Relaxed point defects in TiFeGe2 (Pbam)

Each is one defect in a periodic cell, named by the atoms that it adds and removes. Nearby atoms may have rearranged, and its site needn't be the most stable one. Unless it was free, the lattice is the bulk crystal's, which may come from another functional.

In in place of one Fe atom (Fe23Ge48InTi24, net moment 2.9 μB), relaxed in r2SCAN:
96
Lattice="8.9863 0 7.8423 0 -9.8085 -7.8423 17.9727 -19.6171 -15.6846" pbc="T T T"
Ge 17.639 -25.678 -19.597
Ti 23.957 -28.988 -17.624
Fe 21.711 -26.942 -17.624
Ti 19.499 -24.969 -17.589
Ti 16.447 -24.065 -17.571
Fe 14.219 -22.103 -17.623
Ge 25.632 -28.388 -15.762
Ti 23.961 -26.279 -15.69
Ge 21.223 -25.48 -15.689
Ge 18.326 -23.352 -15.693
Ti 16.444 -21.408 -15.694
Ge 13.832 -20.788 -15.686
Fe 22.466 -24.521 -13.775
Ti 14.985 -19.169 -13.788
Fe 8.241 -17.214 -13.754
Fe 26.18 -26.942 -13.74
Fe 18.751 -22.101 -13.74
In 17.973 -19.617 -13.702
Ge 20.945 -22.749 -13.027
Ge 16.359 -21.613 -12.993
Ge 10.528 -17.819 -13.03
Ge 15.001 -16.485 -13.027
Ge 23.696 -23.636 -11.762
Ge 22.808 -20.811 -11.768
Ge 13.137 -18.423 -11.768
Ge 8.664 -15.926 -11.779
Ge 12.249 -15.598 -11.762
Ge 19.396 -20.693 -11.648
Ge 16.549 -18.541 -11.648
Ge 20.935 -22.739 -10.48
Ge 25.418 -21.416 -10.498
Ge 19.506 -17.848 -10.517
Ge 15.01 -16.495 -10.48
Fe 17.973 -19.617 -9.805
Fe 17.239 -17.173 -9.766
Fe 12.74 -17.131 -9.781
Fe 5.248 -12.292 -9.782
Fe 9.72 -12.252 -9.766
Ti 20.973 -20.055 -9.69
Ti 10.512 -15.169 -9.729
Fe 13.48 -14.713 -9.75
Ti 7.46 -14.265 -9.747
Ge 16.752 -18.675 -7.853
Ge 10.207 -10.751 -7.853
Ge 22.122 -18.432 -7.837
Ti 19.49 -17.829 -7.849
Ti 14.996 -16.51 -7.833
Ge 17.631 -15.891 -7.838
Ge 12.246 -15.658 -7.841
Ge 14.713 -13.767 -7.841
Ge 9.328 -13.535 -7.838
Ti 11.963 -12.915 -7.833
Ti 7.469 -11.597 -7.849
Ge 4.837 -10.994 -7.837
Ti 19.5 -15.181 -5.951
Ti 16.456 -14.314 -5.965
Ti 11.946 -10.248 -5.957
Ti 6.027 -9.369 -5.957
Fe 21.721 -17.129 -5.902
Fe 13.48 -14.713 -5.923
Fe 14.179 -12.304 -5.918
Fe 9.732 -12.212 -5.911
Fe 8.986 -9.809 -5.924
Ge 11.93 -12.903 -5.183
Ge 7.444 -11.606 -5.188
Ge 1.614 -7.813 -5.15
Ge 6.043 -6.714 -5.183
Ge 14.7 -13.85 -3.929
Ge 18.306 -13.556 -3.913
Ge 13.779 -11.015 -3.928
Ge 10.203 -10.684 -3.919
Ge 7.769 -8.933 -3.919
Ge 4.194 -8.602 -3.928
Ge 3.273 -5.767 -3.929
Ge 11.942 -12.912 -2.661
Ge 16.439 -11.578 -2.675
Ge 10.528 -8.009 -2.656
Ge 6.03 -6.705 -2.661
Fe 8.247 -7.366 -1.961
Ti 11.988 -10.246 -1.94
Fe 8.986 -9.809 -1.892
Fe 4.493 -4.904 -1.915
Ti 14.973 -9.37 -1.847
Ge 1.327 -1.038 -0.077
Ge 13.127 -8.637 -0.002
Ti 10.515 -8.018 -0.01
Ge 8.633 -6.074 -0.009
Ge 5.736 -3.946 -0.004
Ti 2.998 -3.147 -0.005
Fe 12.78 -7.313 1.924
Ti 10.503 -5.303 1.877
Ti 7.459 -4.436 1.892
Fe 5.238 -2.488 1.94
Ti 2.988 -0.448 1.897
Ge 9.309 -3.691 3.905
Fe 9.726 -2.442 5.882

In in place of one Ge atom (Fe24Ge47InTi24), relaxed in r2SCAN:
96
Lattice="8.9863 0 7.8423 0 -9.8085 -7.8423 17.9727 -19.6171 -15.6846" pbc="T T T"
Fe 17.228 -27 -21.585
Ge 17.64 -25.71 -19.606
Ti 23.999 -28.972 -17.6
Fe 21.717 -26.923 -17.63
Ti 19.495 -24.964 -17.57
Ti 16.445 -24.082 -17.566
Fe 14.238 -22.112 -17.634
Ge 25.7 -28.468 -15.66
Ti 23.98 -26.3 -15.684
Ge 21.229 -25.467 -15.684
Ti 16.464 -21.411 -15.678
Ge 13.855 -20.793 -15.714
Ge 18.317 -23.366 -15.643
Ti 12.015 -20.046 -13.945
Fe 22.464 -24.526 -13.764
Fe 17.967 -19.614 -13.753
Ti 14.996 -19.172 -13.774
Fe 18.712 -22.033 -13.729
Ge 10.527 -17.835 -13.056
Ge 20.928 -22.717 -13.021
Ge 16.422 -21.418 -13.024
Ge 15.018 -16.517 -13.026
Ge 23.705 -23.64 -11.763
Ge 22.816 -20.802 -11.763
Ge 19.205 -20.499 -11.763
Ge 16.737 -18.732 -11.763
Ge 13.115 -18.44 -11.763
Ge 8.661 -15.926 -11.763
Ge 12.259 -15.601 -11.763
Ge 20.928 -22.717 -10.506
Ge 25.444 -21.419 -10.492
Ge 19.511 -17.811 -10.503
Ge 15.018 -16.517 -10.501
Fe 17.967 -19.614 -9.774
Ti 14.996 -19.172 -9.752
Fe 17.228 -17.192 -9.784
Fe 12.74 -17.141 -9.771
Fe 13.478 -14.717 -9.763
Fe 5.23 -12.284 -9.773
Ti 20.952 -20.059 -9.739
Ti 10.514 -15.17 -9.746
Ti 7.45 -14.271 -9.738
Ge 16.714 -18.66 -7.866
Ge 22.137 -18.428 -7.871
Ti 19.491 -17.833 -7.864
Ge 9.331 -13.558 -7.884
Ti 11.96 -12.92 -7.866
Ge 10.21 -10.761 -7.871
Ti 14.994 -16.492 -7.843
Ge 17.622 -15.895 -7.843
Ge 12.243 -15.658 -7.843
Ge 14.71 -13.76 -7.843
Ti 7.478 -11.602 -7.849
Ge 4.869 -10.984 -7.813
Fe 9.713 -12.278 -5.967
Fe 8.949 -9.785 -5.995
Fe 17.222 -17.197 -5.915
Fe 21.726 -17.141 -5.914
Ti 19.5 -15.17 -5.939
Fe 13.475 -14.706 -5.922
Ti 16.437 -14.271 -5.947
Fe 14.216 -12.284 -5.912
Ti 6.026 -9.355 -5.927
Ge 11.928 -12.895 -5.211
Ge 7.472 -11.611 -5.192
Ge 1.539 -8.003 -5.181
Ge 6.031 -6.703 -5.184
Ge 14.702 -13.823 -3.921
Ge 18.291 -13.532 -3.921
Ge 13.764 -11.012 -3.921
In 10.298 -10.683 -3.921
Ge 7.774 -8.94 -3.921
Ge 4.151 -8.614 -3.921
Ge 3.256 -5.771 -3.921
Ge 16.422 -11.609 -2.661
Ge 6.031 -6.703 -2.658
Ge 11.928 -12.895 -2.631
Ge 10.527 -8.026 -2.629
Fe 18.712 -12.224 -1.955
Fe 8.235 -7.389 -1.927
Fe 4.489 -4.897 -1.92
Fe 0.727 -2.47 -1.875
Fe 8.949 -9.785 -1.848
Ti 12.015 -10.238 -1.74
Ge 13.151 -8.619 0.029
Ti 10.505 -8.025 0.021
Ge 8.636 -6.087 0.001
Ge 5.723 -3.951 0
Ti 2.973 -3.111 0.024
Ge 1.223 -0.953 0.029
Fe 12.731 -7.306 1.945
Ti 10.509 -5.347 1.885
Ti 7.459 -4.465 1.882
Fe 5.251 -2.495 1.949
Ti 2.979 -0.442 1.896
Ge 9.314 -3.709 3.921
